Relaxed crystal structures

Hf4Nb2Mn7 (R-3m), relaxed in r2SCAN:
{"group": "R-3m", "cell": {"a": 5.141, "c": 28.031}, "sites": [["Mn", "3a", 0, 0, 0], ["Mn", "18h", 0.8351, 0.1649, 0.2591], ["Hf", "6c", 0, 0, 0.1658], ["Hf", "6c", 0, 0, 0.3522], ["Nb", "6c", 0, 0, 0.4548]]}

Hf6Nb2Mn11 (P-6m2), relaxed in r2SCAN:
{"group": "P-6m2", "cell": {"a": 5.161, "c": 13.366}, "sites": [["Hf", "1c", "1/3", "2/3", 0], ["Hf", "1e", "2/3", "1/3", 0], ["Nb", "2g", 0, 0, 0.0945], ["Mn", "6n", 0.503, 0.497, 0.192], ["Hf", "2g", 0, 0, 0.3047], ["Mn", "2h", "1/3", "2/3", 0.3458], ["Hf", "2i", "2/3", "1/3", 0.3869], ["Mn", "3k", 0.1624, 0.8376, 0.5]]}

HfNbMn2 (I4/mmm), relaxed in r2SCAN:
{"group": "I4/mmm", "cell": {"a": 4.166, "c": 7.847}, "sites": [["Hf", "2a", 0, 0, 0], ["Nb", "2b", 0, 0, 0.5], ["Mn", "4d", 0, 0.5, 0.25]]}

HfNbMn2 (Fm-3m), no spin, relaxed in r2SCAN:
{"group": "Fm-3m", "cell": {"a": 6.185}, "sites": [["Hf", "4a", 0, 0, 0], ["Nb", "4b", 0.5, 0.5, 0.5], ["Mn", "8c", 0.25, 0.25, 0.25]]}

Hf2NbCrC4 (R-3m), relaxed in r2SCAN:
{"group": "R-3m", "cell": {"a": 3.198, "c": 30.604}, "sites": [["Cr", "3a", 0, 0, 0], ["Nb", "3b", 0, 0, 0.5], ["Hf", "6c", 0, 0, 0.2548], ["C", "6c", 0, 0, 0.1252], ["C", "6c", 0, 0, 0.3706]]}

Hf4Nb2Fe7 (R-3m), relaxed in r2SCAN:
{"group": "R-3m", "cell": {"a": 5.003, "c": 27.501}, "sites": [["Fe", "3a", 0, 0, 0], ["Fe", "18h", 0.8335, 0.1665, 0.2594], ["Hf", "6c", 0, 0, 0.1671], ["Hf", "6c", 0, 0, 0.3506], ["Nb", "6c", 0, 0, 0.4539]]}

ScHf5Nb2Mn11 (Pm), relaxed in r2SCAN:
{"group": "Pm", "cell": {"a": 5.135, "b": 13.489, "c": 5.151, "beta": 119.37}, "sites": [["Sc", "1a", 0, 0, 0], ["Hf", "1a", 0.3329, 0, 0.6661], ["Hf", "2c", 0.3193, 0.3855, 0.6724], ["Hf", "2c", 0.6547, 0.3054, 0.3382], ["Nb", "2c", 0.665, 0.0937, 0.3334], ["Mn", "1b", 0.3646, 0.5, 0.1928], ["Mn", "1b", 0.8438, 0.5, 0.6812], ["Mn", "1b", 0.8455, 0.5, 0.187], ["Mn", "2c", 0.166, 0.1917, 0.3332], ["Mn", "2c", 0.1703, 0.1899, 0.8269], ["Mn", "2c", 0.6644, 0.1942, 0.8306], ["Mn", "2c", 0.9905, 0.3467, 0.0072]]}

ScHf5Nb2Mn8Fe3 (P-6m2), relaxed in r2SCAN:
{"group": "P-6m2", "cell": {"a": 5.093, "c": 13.461}, "sites": [["Sc", "1c", "1/3", "2/3", 0], ["Hf", "1e", "2/3", "1/3", 0], ["Nb", "2g", 0, 0, 0.0975], ["Mn", "6n", 0.502, 0.498, 0.1929], ["Hf", "2g", 0, 0, 0.3136], ["Mn", "2h", "1/3", "2/3", 0.3462], ["Hf", "2i", "2/3", "1/3", 0.3878], ["Fe", "3k", 0.1657, 0.8343, 0.5]]}

Hf5ZrNb2Mn11 (Pm), relaxed in r2SCAN:
{"group": "Pm", "cell": {"a": 5.125, "b": 13.531, "c": 5.142, "beta": 119.37}, "sites": [["Hf", "1a", 0, 0, 0], ["Hf", "2c", 0.0131, 0.386, 0.9926], ["Hf", "2c", 0.6773, 0.306, 0.3268], ["Zr", "1a", 0.3303, 0, 0.6684], ["Nb", "2c", 0.6664, 0.0945, 0.3315], ["Mn", "1b", 0.4867, 0.5, 0.4789], ["Mn", "1b", 0.4893, 0.5, 0.985], ["Mn", "1b", 0.9681, 0.5, 0.473], ["Mn", "2c", 0.1604, 0.1907, 0.8396], ["Mn", "2c", 0.1656, 0.1922, 0.3329], ["Mn", "2c", 0.3416, 0.3468, 0.6585], ["Mn", "2c", 0.6671, 0.1948, 0.8344]]}

Hf6Nb2Mn11 (P-6m2), relaxed in PBEsol:
{"group": "P-6m2", "cell": {"a": 4.847, "c": 13.205}, "sites": [["Hf", "1c", "1/3", "2/3", 0], ["Hf", "1e", "2/3", "1/3", 0], ["Nb", "2g", 0, 0, 0.1029], ["Mn", "6n", 0.5021, 0.4979, 0.1953], ["Hf", "2g", 0, 0, 0.3144], ["Mn", "2h", "1/3", "2/3", 0.3479], ["Hf", "2i", "2/3", "1/3", 0.3864], ["Mn", "3k", 0.1647, 0.8353, 0.5]]}

Hf6Nb2Mn11 (R-3m), relaxed in r2SCAN:
{"group": "R-3m", "cell": {"a": 5.14, "c": 40.518}, "sites": [["Nb", "6c", 0, 0, 0.0314], ["Hf", "6c", 0, 0, 0.3328], ["Hf", "6c", 0, 0, 0.1022], ["Hf", "6c", 0, 0, 0.4619], ["Mn", "18h", 0.4977, 0.5023, 0.0638], ["Mn", "6c", 0, 0, 0.2184], ["Mn", "9d", 0.5, 0, 0.5]]}

Hf6Nb2Mn11 (P-6m2), relaxed in r2SCAN:
{"group": "P-6m2", "cell": {"a": 5.097, "c": 13.728}, "sites": [["Nb", "1c", "1/3", "2/3", 0], ["Nb", "1e", "2/3", "1/3", 0], ["Hf", "2g", 0, 0, 0.0994], ["Mn", "6n", 0.5018, 0.4982, 0.1904], ["Hf", "2g", 0, 0, 0.3121], ["Mn", "2h", "1/3", "2/3", 0.3445], ["Hf", "2i", "2/3", "1/3", 0.3857], ["Mn", "3k", 0.1644, 0.8356, 0.5]]}
